Relaxed structures: Pm-3m ScF3(110) on I-42d CuInSe2(110)

2 cells of ScF3(110) on 1 of CuInSe2(110), with [1-1-1] along [1-11]; the film is strained by +1.8% and +1.5% in the plane and −1.5% along its normal. The learned potential PET-MAD placed the film on the substrate, for up to three pairs of terminations. DFT then relaxed up to 6 Å on each side of the interface, with the rest of the substrate held and the rest of the film rigid, and the same atoms of each slab alone.

The interface (11 Cu, 42 F, 11 In, 14 Sc and 22 Se atoms), relaxed in r2SCAN+rVV10:
100
Lattice="7.1032 0 0 -2.3901 6.689 0 0 0 56" pbc="T T F"
Se 2.552 0.927 7.256
Se 4.715 4.078 7.422
Cu 2.667 3.074 8.144
In -1.908 6.515 8.127
Cu 3.309 0.126 9.365
Se 1.193 4.343 9.468
In 5.916 3.265 9.569
Se 5.732 0.689 9.7
Se 2.285 0.762 11.468
In 2.359 3.377 11.592
Cu 4.705 6.684 11.575
Se 4.801 4.273 11.726
Se 5.988 0.937 13.516
In 3.552 0 13.64
Cu -1.195 3.345 13.64
Se 1.099 4.08 13.764
Se 4.65 4.08 15.562
In 0 0 15.686
Cu 2.357 3.345 15.686
Se 2.436 0.937 15.809
Se 1.241 4.282 17.608
Cu 3.552 0 17.731
In -1.195 3.345 17.731
Se 5.845 0.735 17.855
Se 2.294 0.735 19.653
Cu 0 0 19.777
In 2.357 3.345 19.777
Se 4.793 4.282 19.9
Se 5.988 0.937 21.699
In 3.552 0 21.823
Cu -1.195 3.345 21.823
Se 1.099 4.08 21.946
Se 4.657 4.074 23.746
Cu 2.371 3.338 23.846
In -2.383 6.683 23.861
Se 2.439 0.941 23.992
Se 1.228 4.316 25.728
In -1.169 3.326 25.905
Cu 3.493 0.023 25.959
Se 5.822 0.727 26.022
Cu -2.008 6.56 27.43
In 2.261 3.344 27.885
Se 2.448 0.765 27.97
Se 4.741 4.293 28.01
F 0.363 2.941 28.943
F 2.047 5.142 29.108
F 4.937 1.507 30.07
Sc 1.255 6.547 30.246
Sc -1.067 3.259 30.253
F -0.169 5.083 30.557
F 2.502 0.937 31.517
F 4.62 3.992 31.494
F 0.034 2.387 31.665
F 2.461 5.876 31.699
Sc 1.304 1.572 33.007
F 2.424 3.281 33.047
Sc 3.651 4.916 33.005
F -2.199 6.54 32.981
F 2.488 0.732 34.398
F 0.115 2.404 34.398
F 4.845 4.076 34.398
F 2.472 5.749 34.398
F 4.853 1.568 35.803
Sc -1.072 3.24 35.803
F 0.107 4.912 35.803
Sc 1.285 6.585 35.803
F 2.488 0.732 37.207
F 0.115 2.404 37.207
F 4.845 4.076 37.207
F 2.472 5.749 37.207
Sc 1.302 1.568 38.611
F 2.48 3.24 38.611
Sc 3.658 4.912 38.611
F -2.267 6.585 38.611
F 2.488 0.732 40.015
F 0.115 2.404 40.015
F 4.845 4.076 40.015
F 2.472 5.749 40.015
F 4.853 1.568 41.419
Sc -1.072 3.24 41.419
F 0.107 4.912 41.419
Sc 1.285 6.585 41.419
F 2.488 0.732 42.824
F 0.115 2.404 42.824
F 4.845 4.076 42.824
F 2.472 5.749 42.824
Sc 1.301 1.567 44.212
F 2.475 3.244 44.171
Sc 3.658 4.912 44.212
F -2.271 6.588 44.171
F 2.389 0.802 45.701
F 0.219 2.336 45.705
F 4.745 4.146 45.701
F 2.575 5.681 45.705
F 4.845 1.58 46.771
F 0.098 4.924 46.771
Sc -1.067 3.243 46.919
Sc 1.289 6.587 46.919
F -1.048 3.232 48.744
F 1.308 6.576 48.744

The strained slab of Pm-3m ScF3(110) alone (42 F and 14 Sc atoms), relaxed in r2SCAN+rVV10:
56
Lattice="7.1032 0 0 -2.3901 6.689 0 0 0 33.6" pbc="T T F"
F -1.054 3.222 6.663
F 1.31 6.58 6.663
Sc -1.059 3.233 8.477
Sc 1.298 6.579 8.477
F 4.863 1.563 8.671
F 0.117 4.908 8.658
F 2.395 0.794 9.704
F 0.231 2.328 9.705
F 4.756 4.143 9.704
F 2.583 5.668 9.705
Sc 1.313 1.56 11.198
F 2.492 3.231 11.239
Sc 3.67 4.904 11.198
F -2.257 6.578 11.24
F 2.499 0.723 12.587
F 0.126 2.395 12.587
F 4.856 4.067 12.587
F 2.483 5.739 12.587
F 4.864 1.559 13.992
Sc -1.061 3.231 13.992
F 0.118 4.903 13.992
Sc 1.296 6.576 13.992
F 2.499 0.723 15.396
F 0.126 2.395 15.396
F 4.856 4.067 15.396
F 2.483 5.739 15.396
Sc 1.313 1.559 16.8
F 2.491 3.231 16.8
Sc 3.669 4.903 16.8
F -2.256 6.576 16.8
F 2.499 0.723 18.204
F 0.126 2.395 18.204
F 4.856 4.067 18.204
F 2.483 5.739 18.204
F 4.864 1.559 19.608
Sc -1.061 3.231 19.608
F 0.118 4.903 19.608
Sc 1.296 6.576 19.608
F 2.499 0.723 21.012
F 0.126 2.395 21.012
F 4.856 4.067 21.012
F 2.483 5.739 21.012
Sc 1.312 1.558 22.4
F 2.486 3.235 22.36
Sc 3.669 4.903 22.4
F -2.26 6.579 22.36
F 2.4 0.793 23.89
F 0.23 2.327 23.894
F 4.756 4.137 23.89
F 2.586 5.672 23.894
F 4.856 1.571 24.959
F 0.109 4.915 24.959
Sc -1.056 3.233 25.108
Sc 1.3 6.578 25.108
F -1.038 3.223 26.933
F 1.319 6.567 26.933
